Relaxed point defects in Rb2Hg2PdI8 (C2/m)

Each is one defect in a periodic cell, named by the atoms that it adds and removes. Nearby atoms may have rearranged, and its site needn't be the most stable one. Unless it was free, the lattice is the bulk crystal's, which may come from another functional.

One interstitial N atom (Hg8I32NPd4Rb8, charge -1), loosely relaxed in r2SCAN+rVV10:
53
Lattice="-3.4976 7.6956 10.2591 3.4976 7.6956 -10.2591 -9.1869 0 -10.4698" pbc="T T T"
Hg -5.347 7.586 -16.809
I -3.008 7.547 -15.533
I -7.041 7.666 -13.525
Rb -7.38 11.485 -12.267
Rb -7.326 3.877 -12.143
Rb -0.998 7.808 -12.092
I -4.072 5.639 -11.875
I -4.167 9.673 -11.666
Pd -3.211 11.479 -9.891
I -7.944 9.456 -9.191
I -7.803 1.767 -9.115
I -1.564 5.704 -9.071
I -8.032 5.795 -9.067
I -7.926 13.505 -9.127
Rb -4.788 7.538 -8.675
I -1.653 9.701 -8.726
I -5.379 11.24 -7.525
I -5.05 3.852 -7.249
I 1.317 7.653 -7.183
Hg -2.647 12.133 -6.485
Hg -2.534 3.821 -6.39
Hg -9.001 8.056 -5.855
I -2.664 7.583 -5.256
I -6.415 7.724 -5.252
I -9.182 11.421 -5.26
I -8.983 3.918 -5.243
I -0.181 3.937 -5.129
I -0.087 11.804 -5.079
Hg -6.487 11.452 -4.853
Hg -6.749 3.891 -3.787
Hg -0.397 7.451 -3.841
I -4.074 11.678 -3.626
I -10.601 7.666 -3.163
I -4.17 3.835 -3.119
Rb -4.551 7.762 -2.031
I -7.64 9.688 -1.507
I -1.393 5.771 -1.354
I -1.377 9.516 -1.369
I -1.278 1.863 -1.329
I -7.663 5.721 -1.299
I -1.358 13.548 -1.341
Pd -6.317 11.535 -0.187
Pd -0.124 7.637 0.012
Pd -0.005 15.366 -0.007
I -4.326 5.893 1.171
I -5.057 9.722 1.244
N -6.218 5.208 1.687
Rb -8.099 7.613 1.737
Rb -1.848 11.552 1.8
Rb -1.71 3.513 1.884
I -2.08 7.926 3.199
I -6.153 7.825 5.013
Hg -3.676 7.068 5.891

One interstitial N atom (Hg8I32NPd4Rb8, charge +1), loosely relaxed in r2SCAN+rVV10:
53
Lattice="-3.4976 7.6956 10.2591 3.4976 7.6956 -10.2591 -9.1869 0 -10.4698" pbc="T T T"
Pd -5.682 7.697 -20.688
Hg -5.346 7.775 -16.764
I -3.03 7.924 -15.41
I -6.976 7.886 -13.529
Rb -7.29 3.88 -12.261
Rb -0.976 7.597 -12.171
Rb -7.429 11.618 -12.144
I -4.083 5.728 -11.778
I -4.321 9.79 -11.36
Pd -2.842 3.867 -10.388
I -7.749 1.822 -9.149
I -7.975 5.79 -9.129
I -1.383 9.628 -9.088
I -1.592 5.705 -8.974
I -8.12 9.466 -9.048
I -7.95 13.555 -9.02
Rb -4.779 7.478 -8.547
N -3.574 12.218 -8.395
I -5.25 11.154 -7.886
I 1.31 7.701 -7.139
I -5.011 3.885 -6.975
Hg -2.133 11.892 -6.842
Hg -2.364 3.885 -6.482
Hg -8.949 7.671 -6.37
I -9.028 11.549 -5.375
I -2.618 7.537 -5.315
I -6.519 7.731 -5.278
I -9.082 3.948 -5.229
I -0.107 3.753 -5.073
I -0.206 11.561 -5.07
Hg -6.608 3.644 -4.304
Hg -6.706 11.389 -4.081
Hg -0.329 7.781 -3.923
I -4.093 11.544 -3.692
I -10.473 7.702 -3.213
I -4.625 3.712 -2.466
Rb -4.502 7.873 -2.132
I -1.248 5.804 -1.542
I -7.594 9.724 -1.512
I -1.252 1.856 -1.357
I -1.377 9.523 -1.357
I -7.673 5.826 -1.305
I -1.339 13.54 -1.271
Pd -6.193 3.955 0.009
Pd -0.111 7.628 -0.021
I -4.435 5.798 0.838
I -5.13 9.7 1.295
Rb -8.109 7.519 1.811
Rb -1.902 11.549 1.81
Rb -1.658 3.673 1.882
I -2.254 7.59 3.17
I -6.157 7.764 5.078
Hg -3.785 7.893 6.318

One interstitial N atom (Hg8I32NPd4Rb8, charge -2, atomic moments summing to 0.7 μB), loosely relaxed in r2SCAN+rVV10:
53
Lattice="-3.4976 7.6956 10.2591 3.4976 7.6956 -10.2591 -9.1869 0 -10.4698" pbc="T T T"
Hg -5.363 7.561 -16.733
I -2.961 7.472 -15.553
I -7.022 7.652 -13.527
Rb -7.393 11.481 -12.276
Rb -7.322 3.871 -12.154
Rb -1.024 7.833 -12.085
I -4.093 5.701 -11.844
I -4.254 9.637 -11.647
Pd -9.169 15.352 -10.486
Pd -3.294 11.484 -9.839
I -7.971 9.443 -9.188
I -7.867 13.485 -9.169
I -7.78 1.765 -9.133
I -1.527 5.736 -9.071
I -8.013 5.794 -9.073
I -1.597 9.693 -8.762
Rb -4.751 7.523 -8.653
I -5.377 11.168 -7.612
I -5.055 3.832 -7.246
I 1.32 7.716 -7.209
Hg -2.532 3.809 -6.412
Hg -2.736 12.214 -6.365
Hg -9.004 8.099 -5.771
I -8.938 3.897 -5.269
I -9.173 11.415 -5.264
I -0.171 3.934 -5.164
I -2.703 7.642 -5.241
I -6.394 7.737 -5.205
I -0.037 11.792 -5.059
Hg -6.429 11.346 -4.946
Hg -0.362 7.461 -3.94
Hg -6.798 3.882 -3.649
I -4.105 11.654 -3.503
I -10.636 7.693 -3.178
I -4.175 3.787 -3.122
Rb -4.552 7.74 -1.976
I -7.631 9.698 -1.507
I -7.654 5.751 -1.36
I -1.409 5.773 -1.4
I -1.383 9.516 -1.384
I -1.376 13.554 -1.35
I -1.29 1.841 -1.319
Pd -6.292 11.566 -0.201
Pd -0.132 7.625 -0.01
I -5.021 9.735 1.228
I -4.396 5.937 1.254
Rb -8.068 7.633 1.701
N -6.278 5.184 1.75
Rb -1.823 11.577 1.765
Rb -1.737 3.56 1.879
I -2.047 7.909 3.172
I -6.163 7.904 5.051
Hg -3.645 7.007 5.735

One interstitial N atom (Hg8I32NPd4Rb8, atomic moments summing to 0.7 μB), relaxed in r2SCAN+rVV10:
53
Lattice="-3.4976 7.6956 10.2591 3.4976 7.6956 -10.2591 -9.1869 0 -10.4698" pbc="T T T"
Hg -5.362 7.684 -16.749
I -3.014 7.707 -15.481
I -7.036 7.653 -13.58
Rb -7.376 11.509 -12.263
Rb -7.364 3.889 -12.208
Rb -1.004 7.759 -12.1
I -4.206 9.638 -11.779
I -4.175 5.682 -11.722
Pd -2.885 3.838 -10.347
Pd -3.153 11.48 -10.146
I -7.767 1.784 -9.146
I -7.902 9.522 -9.136
I -7.899 13.514 -9.095
I -1.551 5.683 -9.025
I -8.018 5.832 -9.04
I -1.642 9.661 -8.923
Rb -4.751 7.617 -8.594
I -5.03 3.823 -7.277
I 1.322 7.66 -7.204
I -5.243 11.342 -7.145
Hg -2.677 11.667 -6.437
Hg -2.562 3.966 -6.304
Hg -8.878 7.901 -6.229
I -9.074 3.76 -5.311
I -2.688 7.662 -5.288
I -9.066 11.438 -5.285
I -0.255 11.778 -5.295
I -6.449 7.572 -5.223
I -0.172 3.946 -5.135
Hg -6.739 3.767 -4.011
Hg -0.361 7.504 -3.991
Hg -6.708 11.545 -4.033
I -10.527 7.578 -3.27
I -4.215 3.888 -3.149
I -4.192 11.593 -3.141
Rb -4.538 7.882 -2.053
I -1.231 1.827 -1.423
I -7.654 5.729 -1.391
I -1.311 5.845 -1.393
I -1.301 9.549 -1.393
I -7.715 9.678 -1.415
I -1.309 13.538 -1.352
Pd -12.638 7.672 -0.24
Pd -0.056 7.689 0.012
I -4.309 5.945 1.066
I -5.076 9.692 1.253
N -6.075 5.022 1.478
Rb -1.71 3.524 1.796
Rb -8.109 7.52 1.751
Rb -1.854 11.559 1.76
I -2.111 7.977 3.161
I -6.215 7.664 5.024
Hg -3.773 7.522 6.101

One interstitial N atom (Hg8I32NPd4Rb8, charge -3), loosely relaxed in r2SCAN+rVV10:
53
Lattice="-3.4976 7.6956 10.2591 3.4976 7.6956 -10.2591 -9.1869 0 -10.4698" pbc="T T T"
Hg -5.412 7.287 -16.164
I -2.845 7.909 -15.596
I -7.147 7.846 -13.476
Rb -7.436 11.601 -12.351
Rb -7.44 3.854 -12.271
Rb -1.101 7.624 -12.11
I -4.215 9.59 -11.969
I -4.339 5.686 -11.642
Pd -2.912 3.835 -10.412
Pd -3.33 11.438 -10.279
I -7.789 1.86 -9.255
I -7.758 9.606 -9.331
I -7.858 5.867 -9.143
I -1.609 9.771 -9.083
I -7.822 13.538 -9.122
I -1.562 5.649 -9.006
Rb -4.651 7.703 -8.58
I -5.028 3.756 -7.391
I -4.439 11.757 -7.262
I 1.469 7.853 -7.187
Hg -8.926 8.874 -5.965
Hg -2.798 3.803 -5.928
Hg -6.547 10.417 -5.712
I -9.045 3.555 -5.405
I -9.302 12.22 -5.296
I -0.229 3.856 -5.196
I -6.238 7.06 -5.141
I -2.722 7.577 -5.149
I -0.049 11.556 -5.113
Hg -2.718 11.877 -4.758
Hg -0.13 7.841 -4.597
Hg -6.734 4.384 -4.22
I -10.676 7.646 -3.255
I -4.257 3.671 -3.18
I -4.614 11.576 -2.864
Rb -4.59 7.609 -1.842
I -7.785 5.687 -1.525
I -7.755 9.688 -1.509
I -1.364 1.797 -1.336
I -1.394 5.85 -1.282
I -1.417 9.516 -1.329
I -1.39 13.498 -1.222
Pd -12.664 7.674 -0.226
Pd -0.008 7.703 -0.016
I -5.025 9.704 1.148
N -6.689 5.124 1.394
Rb -8.13 7.75 1.661
Rb -1.718 3.778 1.771
I -4.774 5.859 1.841
Rb -1.776 11.514 1.838
I -2.106 7.659 2.766
I -6.168 7.599 5.148
Hg -3.43 7.609 5.307

One interstitial N atom (Hg8I32NPd4Rb8, charge +1), relaxed in HSE06:
53
Lattice="-3.4976 7.6956 10.2591 3.4976 7.6956 -10.2591 -9.1869 0 -10.4698" pbc="T T T"
Pd -5.681 7.698 -20.684
Hg -5.343 7.76 -16.77
I -3.038 7.921 -15.449
I -6.977 7.892 -13.538
Rb -7.295 3.896 -12.247
Rb -0.964 7.554 -12.178
Rb -7.411 11.612 -12.137
I -4.06 5.719 -11.787
I -4.331 9.819 -11.326
Pd -2.85 3.873 -10.378
I -7.77 1.809 -9.141
I -7.98 5.825 -9.13
I -8.112 9.463 -9.064
I -1.395 9.661 -9.098
I -1.616 5.689 -8.956
I -7.966 13.564 -9.014
Rb -4.794 7.458 -8.558
N -3.575 12.208 -8.406
I -5.236 11.131 -7.926
I 1.325 7.709 -7.116
I -5.007 3.873 -6.906
Hg -2.124 11.893 -6.869
Hg -2.364 3.871 -6.485
Hg -8.948 7.681 -6.4
I -2.591 7.557 -5.28
I -6.541 7.749 -5.291
I -9.041 11.549 -5.347
I -9.071 3.936 -5.211
I -0.098 3.769 -5.12
I -0.211 11.577 -5.106
Hg -6.62 3.634 -4.271
Hg -6.725 11.416 -4.069
Hg -0.32 7.74 -3.897
I -4.116 11.554 -3.709
I -10.492 7.702 -3.251
I -4.671 3.716 -2.414
Rb -4.481 7.886 -2.138
I -1.224 5.821 -1.529
I -7.584 9.744 -1.511
I -1.236 1.839 -1.361
I -1.349 9.512 -1.367
I -7.653 5.811 -1.278
I -1.32 13.553 -1.265
Pd -6.198 3.971 0.003
Pd -0.096 7.638 -0.029
I -4.439 5.776 0.818
I -5.153 9.712 1.288
Rb -8.117 7.524 1.809
Rb -1.897 11.547 1.792
Rb -1.652 3.66 1.887
I -2.25 7.598 3.168
I -6.151 7.765 5.082
Hg -3.801 7.845 6.325

One interstitial N atom (Hg8I32NPd4Rb8, atomic moments summing to 0.7 μB), relaxed in HSE06:
53
Lattice="-3.4976 7.6956 10.2591 3.4976 7.6956 -10.2591 -9.1869 0 -10.4698" pbc="T T T"
Hg -5.355 7.68 -16.776
I -3.023 7.667 -15.527
I -7.035 7.639 -13.587
Rb -7.352 3.898 -12.184
Rb -7.361 11.52 -12.247
Rb -0.978 7.745 -12.092
I -4.168 9.655 -11.792
I -4.152 5.666 -11.741
Pd -2.883 3.837 -10.364
Pd -3.13 11.476 -10.156
I -7.765 1.759 -9.164
I -7.895 9.506 -9.157
I -8.02 5.845 -9.055
I -7.911 13.517 -9.102
I -1.587 5.68 -9.033
I -1.667 9.667 -8.898
Rb -4.776 7.618 -8.628
I -5.043 3.834 -7.252
I 1.342 7.678 -7.198
I -5.235 11.314 -7.132
Hg -2.688 11.652 -6.445
Hg -2.577 3.945 -6.319
Hg -8.875 7.9 -6.277
I -9.058 3.784 -5.291
I -0.287 11.787 -5.309
I -0.199 3.956 -5.156
I -6.47 7.589 -5.245
I -2.666 7.676 -5.24
I -9.065 11.428 -5.247
Hg -6.745 3.778 -3.979
Hg -0.354 7.514 -3.952
Hg -6.703 11.549 -4.017
I -10.539 7.55 -3.292
I -4.227 3.874 -3.154
I -4.194 11.593 -3.152
Rb -4.542 7.885 -2.062
I -1.222 1.813 -1.392
I -7.655 5.719 -1.357
I -1.327 5.855 -1.364
I -1.285 9.53 -1.387
I -7.691 9.689 -1.424
I -1.308 13.549 -1.339
Pd -12.645 7.666 -0.229
Pd -0.038 7.683 -0.002
I -4.291 5.943 1.044
I -5.101 9.709 1.262
N -6.034 5.02 1.46
Rb -8.131 7.536 1.729
Rb -1.867 11.558 1.733
Rb -1.709 3.508 1.806
I -2.121 8.006 3.172
I -6.203 7.701 5.053
Hg -3.793 7.535 6.138

One interstitial N atom (Hg8I32NPd4Rb8, charge -1), relaxed in HSE06:
53
Lattice="-3.4976 7.6956 10.2591 3.4976 7.6956 -10.2591 -9.1869 0 -10.4698" pbc="T T T"
Hg -5.342 7.595 -16.824
I -3.024 7.555 -15.543
I -7.05 7.649 -13.556
Rb -7.363 11.474 -12.235
Rb -7.313 3.887 -12.127
Rb -0.98 7.835 -12.062
I -4.057 5.636 -11.865
I -4.151 9.688 -11.645
Pd -3.193 11.496 -9.912
I -7.965 9.442 -9.183
I -7.806 1.747 -9.127
I -1.546 5.694 -9.091
I -8.049 5.82 -9.07
I -7.924 13.507 -9.134
Rb -4.784 7.542 -8.684
I -1.696 9.697 -8.715
I -5.381 11.241 -7.49
I -5.033 3.841 -7.238
I 1.317 7.664 -7.14
Hg -2.639 12.103 -6.533
Hg -2.526 3.847 -6.411
Hg -8.982 8.047 -5.904
I -8.968 3.895 -5.221
I -0.196 3.935 -5.157
I -2.669 7.599 -5.217
I -6.442 7.736 -5.22
I -9.141 11.388 -5.218
I -0.173 11.875 -5.117
Hg -6.485 11.482 -4.848
Hg -0.406 7.463 -3.832
Hg -6.756 3.886 -3.741
I -4.068 11.681 -3.66
I -10.578 7.631 -3.223
I -4.174 3.833 -3.126
Rb -4.556 7.754 -2.007
I -7.623 9.701 -1.494
I -1.391 5.793 -1.358
I -1.376 9.509 -1.369
I -1.258 1.846 -1.332
I -7.651 5.7 -1.299
I -1.344 13.555 -1.349
Pd -6.311 11.54 -0.183
Pd -0.132 7.644 0.01
Pd 0.003 15.361 -0.015
I -4.334 5.901 1.147
I -5.071 9.731 1.246
N -6.204 5.219 1.673
Rb -8.094 7.591 1.705
Rb -1.863 11.548 1.771
Rb -1.748 3.518 1.89
I -2.082 7.907 3.214
I -6.148 7.773 5.048
Hg -3.689 7.068 5.917

One interstitial N atom (Hg8I32NPd4Rb8, charge -2, atomic moments summing to 0.8 μB), relaxed in HSE06:
53
Lattice="-3.4976 7.6956 10.2591 3.4976 7.6956 -10.2591 -9.1869 0 -10.4698" pbc="T T T"
Hg -5.348 7.598 -16.752
I -2.981 7.478 -15.562
I -7.063 7.63 -13.56
Rb -7.365 11.502 -12.265
Rb -7.327 3.868 -12.134
Rb -1.014 7.889 -12.02
I -4.096 5.685 -11.792
I -4.269 9.622 -11.676
Pd -3.285 11.486 -9.888
I -7.996 9.415 -9.212
I -7.908 13.505 -9.164
I -7.809 1.753 -9.128
I -1.542 5.714 -9.076
I -8.039 5.796 -9.102
I -1.586 9.676 -8.746
Rb -4.738 7.572 -8.64
I -5.427 11.166 -7.615
I -5.019 3.846 -7.243
I 1.343 7.747 -7.16
Hg -2.513 3.818 -6.412
Hg -2.697 12.202 -6.436
Hg -9.008 8.1 -5.824
I -8.877 3.836 -5.27
I -0.156 3.956 -5.197
I -2.706 7.613 -5.209
I -6.436 7.731 -5.229
I -9.131 11.378 -5.208
Hg -6.409 11.395 -4.983
I -0.02 11.835 -5.026
Hg -0.398 7.446 -3.905
Hg -6.809 3.857 -3.562
I -4.124 11.672 -3.547
I -4.163 3.796 -3.158
I -10.626 7.683 -3.238
Rb -4.564 7.742 -1.974
I -7.628 9.706 -1.456
I -7.644 5.755 -1.372
I -1.406 5.775 -1.41
I -1.375 9.502 -1.378
I -1.253 1.854 -1.325
I -1.368 13.567 -1.337
Pd -6.311 11.564 -0.173
Pd -0.146 7.614 -0.018
Pd 0 15.365 -0.012
I -4.391 5.945 1.231
I -5.033 9.748 1.212
N -6.255 5.19 1.708
Rb -8.055 7.586 1.723
Rb -1.827 11.564 1.755
Rb -1.775 3.569 1.866
I -2.047 7.873 3.177
I -6.13 7.923 5.1
Hg -3.666 6.961 5.769

One interstitial N atom (Hg8I32NPd4Rb8, charge -3), loosely relaxed in HSE06:
53
Lattice="-3.4976 7.6956 10.2591 3.4976 7.6956 -10.2591 -9.1869 0 -10.4698" pbc="T T T"
Hg -5.406 7.268 -16.202
I -2.864 7.919 -15.592
I -7.122 7.887 -13.482
Rb -7.431 3.862 -12.259
Rb -7.426 11.595 -12.342
Rb -1.1 7.645 -12.083
I -4.163 9.593 -11.953
I -4.293 5.683 -11.637
Pd -2.916 3.838 -10.389
Pd -3.306 11.44 -10.265
I -7.765 9.584 -9.364
I -7.825 1.85 -9.265
I -7.885 5.891 -9.14
I -1.625 9.772 -9.05
I -7.855 13.566 -9.133
I -1.582 5.651 -9.019
Rb -4.667 7.689 -8.605
I -5.034 3.738 -7.382
I -4.42 11.772 -7.275
I 1.479 7.904 -7.16
Hg -2.812 3.801 -5.953
Hg -8.915 8.849 -6.004
Hg -6.555 10.445 -5.792
I -9.041 3.583 -5.377
I -9.344 12.241 -5.304
I -0.271 3.827 -5.205
I -2.669 7.602 -5.15
I -6.177 7.04 -5.125
I -0.054 11.529 -5.12
Hg -2.705 11.881 -4.818
Hg -0.112 7.844 -4.547
Hg -6.739 4.398 -4.192
I -10.686 7.645 -3.276
I -4.264 3.635 -3.198
I -4.578 11.596 -2.931
Rb -4.566 7.621 -1.826
I -7.775 5.666 -1.511
I -7.709 9.7 -1.501
I -1.364 1.804 -1.329
I -1.404 9.511 -1.327
I -1.395 5.841 -1.249
I -1.4 13.509 -1.208
Pd -0.011 7.703 -0.032
Pd -0.006 15.376 -0.019
I -5.043 9.706 1.144
N -6.67 5.119 1.42
Rb -8.15 7.735 1.629
Rb -1.73 3.757 1.762
Rb -1.8 11.509 1.811
I -4.782 5.834 1.873
I -2.16 7.623 2.81
I -6.166 7.566 5.199
Hg -3.453 7.615 5.334

One interstitial B atom (BHg8I32Pd4Rb8, charge +1), loosely relaxed in r2SCAN+rVV10:
53
Lattice="-3.4976 7.6956 10.2591 3.4976 7.6956 -10.2591 -9.1869 0 -10.4698" pbc="T T T"
Hg -5.39 7.806 -16.559
I -2.932 7.561 -15.601
I -7.054 7.726 -13.513
Rb -7.427 11.516 -12.409
Rb -7.362 3.992 -12.228
Rb -1.157 7.925 -12.107
I -4.057 5.712 -11.826
I -4.252 9.708 -11.641
I -7.871 1.756 -9.289
I -7.957 13.481 -9.325
I -7.896 9.54 -9.19
I -1.519 5.655 -9.014
I -7.97 5.846 -9.029
B -2.791 11.309 -8.941
Rb -4.765 7.552 -8.61
I -1.562 9.504 -8.53
I -4.597 11.493 -7.727
I -5.097 3.863 -7.184
I 1.383 7.632 -7.164
Hg -8.891 7.904 -6.513
Hg -2.583 4.183 -6.417
I -8.981 3.538 -5.511
I -9.122 11.589 -5.429
I -6.491 8.005 -5.334
I -0.213 3.915 -5.161
I -0.206 11.146 -5.151
I -2.746 7.383 -5.137
Hg -1.859 13.064 -4.22
Hg -6.829 11.287 -4.099
Hg -0.375 7.78 -3.949
Hg -6.932 3.886 -3.837
I -4.224 11.3 -3.424
I -10.586 7.683 -3.337
I -4.337 3.889 -3.045
I -7.948 5.985 -1.931
Rb -4.592 7.613 -1.906
I -7.652 9.762 -1.524
I -1.385 1.882 -1.414
I -1.385 9.484 -1.37
I -1.392 5.796 -1.276
I -1.593 13.531 -1.317
Pd -6.078 4.007 -0.603
Pd -6.354 11.551 -0.136
Pd -0.067 7.664 0.022
I -4.985 5.574 1.304
I -5.145 9.653 1.255
Rb -8.25 7.564 1.515
Rb -1.795 3.726 1.817
Rb -1.854 11.411 1.759
I -2.228 7.753 3.069
I -6.177 7.821 4.98
Hg -3.65 8.702 6.045
Pd -3.535 7.668 10.077

One interstitial B atom (BHg8I32Pd4Rb8, charge +2, atomic moments summing to 0.8 μB), loosely relaxed in r2SCAN+rVV10:
53
Lattice="-3.4976 7.6956 10.2591 3.4976 7.6956 -10.2591 -9.1869 0 -10.4698" pbc="T T T"
Hg -5.274 7.659 -16.796
I -3.006 7.767 -15.448
I -7.191 7.718 -13.339
Rb -7.337 3.797 -12.342
Rb -7.336 11.648 -12.307
Rb -1.068 7.721 -12.101
I -4.174 5.695 -11.752
I -4.236 9.654 -11.646
Pd -8.563 7.756 -10.797
Pd -2.911 3.839 -10.372
Pd -2.945 11.514 -10.293
I -7.912 1.862 -9.151
I -7.727 5.832 -9.149
I -7.718 9.679 -9.063
I -7.907 13.598 -9.101
I -1.567 5.677 -9.036
I -1.617 9.68 -8.948
Rb -4.59 7.666 -8.482
I -5.06 3.899 -7.225
I -5.06 11.664 -7.208
I 1.335 7.662 -7.105
Hg -8.658 7.675 -6.813
Hg -2.56 3.968 -6.349
Hg -2.633 11.791 -6.117
I -9.028 3.796 -5.352
I -9.057 11.638 -5.356
I -6.521 7.884 -5.206
I -0.214 3.942 -5.08
I -2.767 7.63 -5.102
I -0.225 11.4 -5.002
Hg -0.203 7.716 -4.431
Hg -6.678 11.453 -4.161
Hg -6.754 3.72 -3.953
I -10.465 7.691 -3.917
I -4.216 3.729 -3.141
I -4.217 11.476 -3.119
Rb -4.81 7.673 -1.941
I -1.251 1.837 -1.477
I -7.737 5.665 -1.419
I -7.758 9.694 -1.436
I -1.297 13.51 -1.367
I -1.624 9.453 -1.013
I -1.761 5.818 -0.945
B -1.307 7.62 0.224
I -5.122 5.65 1.31
I -5.108 9.704 1.271
Rb -8.202 7.739 1.711
Rb -1.896 11.731 1.934
Rb -1.935 3.568 1.97
I -2.014 7.689 2.37
I -6.251 7.51 5.04
Hg -3.943 7.645 6.369
Pd -3.498 7.706 10.22

One interstitial B atom (BHg8I32Pd4Rb8, charge +3), loosely relaxed in r2SCAN+rVV10:
53
Lattice="-3.4976 7.6956 10.2591 3.4976 7.6956 -10.2591 -9.1869 0 -10.4698" pbc="T T T"
B -5.594 7.699 -19.125
I -2.954 7.346 -15.54
Hg -5.287 8.653 -15.232
I -7.202 7.626 -13.451
Rb -7.417 3.769 -12.372
Rb -7.308 11.539 -12.345
Rb -1.157 7.524 -12.185
I -4.121 9.651 -11.836
I -4.239 5.561 -11.705
Pd -2.989 3.774 -10.229
I -7.915 5.868 -9.153
I -7.863 9.614 -9.163
I -7.81 1.837 -9.135
I -1.66 5.673 -8.976
I -1.588 9.747 -9.044
I -7.86 13.57 -8.858
Rb -4.707 7.725 -8.653
I 1.841 7.823 -7.399
I -5.02 11.495 -7.326
I -5.131 3.976 -6.942
Hg -8.811 8.026 -6.534
Hg -2.503 3.88 -6.259
Hg -2.571 11.549 -6.299
I -8.979 3.734 -5.442
I -6.491 7.8 -5.271
I -2.731 7.834 -5.347
I -9.053 11.342 -5.341
I -0.139 11.652 -5.194
I -0.069 4.177 -5.149
Hg -6.312 4.159 -4.184
Hg -6.72 11.511 -4.069
Hg -0.574 7.16 -3.937
I -4.204 11.535 -3.201
I -3.788 3.511 -3.082
I -10.686 7.591 -3.113
I -7.335 5.633 -1.902
Rb -4.473 7.989 -1.883
I -1.473 1.708 -1.445
I -1.265 9.639 -1.402
I -1.342 5.928 -1.34
I -7.769 9.557 -1.271
I -1.348 13.501 -1.275
Pd -12.412 7.691 -0.639
Pd -6.278 3.844 -0.287
Pd 0.007 7.767 -0.037
I -5.018 5.73 1.044
I -5.233 9.723 1.548
Rb -1.916 3.954 1.755
Rb -8.044 7.549 1.78
Rb -1.971 11.441 1.764
I -2.145 7.766 3.07
I -6.209 7.49 5.064
Hg -3.655 7.239 5.76

One interstitial B atom (BHg8I32Pd4Rb8, atomic moments summing to 0.7 μB), relaxed in r2SCAN+rVV10:
53
Lattice="-3.4976 7.6956 10.2591 3.4976 7.6956 -10.2591 -9.1869 0 -10.4698" pbc="T T T"
Hg -5.367 7.763 -16.677
I -2.995 7.802 -15.494
I -7.118 7.665 -13.355
Rb -7.355 3.887 -12.311
Rb -7.369 11.552 -12.216
Rb -1.125 7.645 -12.104
I -4.237 5.74 -11.682
I -4.262 9.641 -11.681
Pd -8.437 7.899 -10.726
Pd -2.957 3.881 -10.335
Pd -3.006 11.519 -10.324
I -7.942 1.869 -9.156
I -7.779 5.785 -9.194
I -7.919 13.619 -9.089
I -1.547 5.683 -8.999
I -1.626 9.7 -9
I -7.619 9.893 -8.841
Rb -4.659 7.689 -8.469
I -5.074 4.008 -7.221
I 1.325 7.726 -7.177
I -4.949 11.643 -7.165
Hg -8.636 7.748 -6.832
Hg -2.589 3.921 -6.304
Hg -2.721 11.929 -5.686
I -9.105 3.716 -5.322
I -9.007 11.844 -5.27
I -0.201 3.874 -5.105
I -2.718 7.708 -5.048
I -6.253 7.947 -4.979
I -0.165 11.453 -4.977
Hg -6.58 10.821 -4.539
Hg -0.172 7.679 -4.353
I -10.498 7.717 -4.109
Hg -6.784 3.581 -4.008
I -4.266 3.663 -3.149
I -4.34 11.544 -3.012
Rb -4.741 7.745 -1.763
I -1.311 1.816 -1.471
I -7.767 5.679 -1.479
I -7.805 9.736 -1.393
I -1.311 13.481 -1.336
I -1.733 5.712 -1.239
I -1.431 9.451 -1.194
Pd -0.026 0.008 -0.017
B -1.156 7.485 -0.026
I -5.192 5.646 1.253
I -5.165 9.746 1.3
Rb -8.234 7.686 1.664
Rb -1.976 3.772 1.917
Rb -1.825 11.552 1.944
I -2.121 7.614 1.987
I -6.25 7.48 5.034
Hg -3.978 7.651 6.533

One interstitial B atom (BHg8I32Pd4Rb8, charge -1), relaxed in r2SCAN+rVV10:
53
Lattice="-3.4976 7.6956 10.2591 3.4976 7.6956 -10.2591 -9.1869 0 -10.4698" pbc="T T T"
Hg -5.501 8.282 -15.768
I -2.946 7.295 -15.561
I -7.245 7.544 -13.488
Rb -7.407 3.831 -12.296
Rb -1.038 7.712 -12.316
Rb -7.33 11.653 -12.068
I -4.138 5.602 -11.853
I -4.384 9.391 -11.77
Pd -3.4 10.675 -9.501
I -8.045 1.958 -9.247
I -1.484 5.688 -9.174
I -7.835 9.538 -9.16
I -1.082 9.536 -9.193
I -8.04 13.684 -9.197
I -7.866 5.837 -9.113
Rb -4.606 7.497 -8.55
B -2.918 11.846 -7.981
I -5.194 11.965 -7.937
I -5.003 3.823 -7.376
I 1.618 7.698 -7.129
Hg -8.878 7.981 -6.429
Hg -2.598 3.618 -6.255
Hg -2.064 11.344 -6.1
I -8.596 3.478 -5.402
I -9.074 11.413 -5.425
I -2.77 7.716 -5.295
I -6.462 7.817 -5.323
I -0.151 3.951 -5.229
Hg -0.136 7.92 -4.813
I 0.287 11.1 -4.695
Hg -6.696 11.766 -4.258
I -4.147 11.527 -3.488
I -10.54 7.638 -3.369
I -4.102 3.903 -3.273
Hg -6.822 3.787 -3.197
Rb -4.502 7.663 -1.956
I -7.77 5.928 -1.632
I -7.616 9.679 -1.562
I -1.374 1.911 -1.536
I -1.392 13.588 -1.486
I -1.361 9.526 -1.312
I -1.427 5.849 -1.208
Pd -6.305 11.506 -0.205
Pd -0.147 0.081 -0.106
Pd -0.013 7.69 0.015
I -5.012 9.69 1.183
I -5.217 5.893 1.493
Rb -8.354 7.954 1.562
Rb -1.822 11.578 1.675
Rb -1.821 4.034 1.996
I -2.161 7.774 3.054
I -6.188 7.943 4.913
Hg -3.845 8.07 6.233
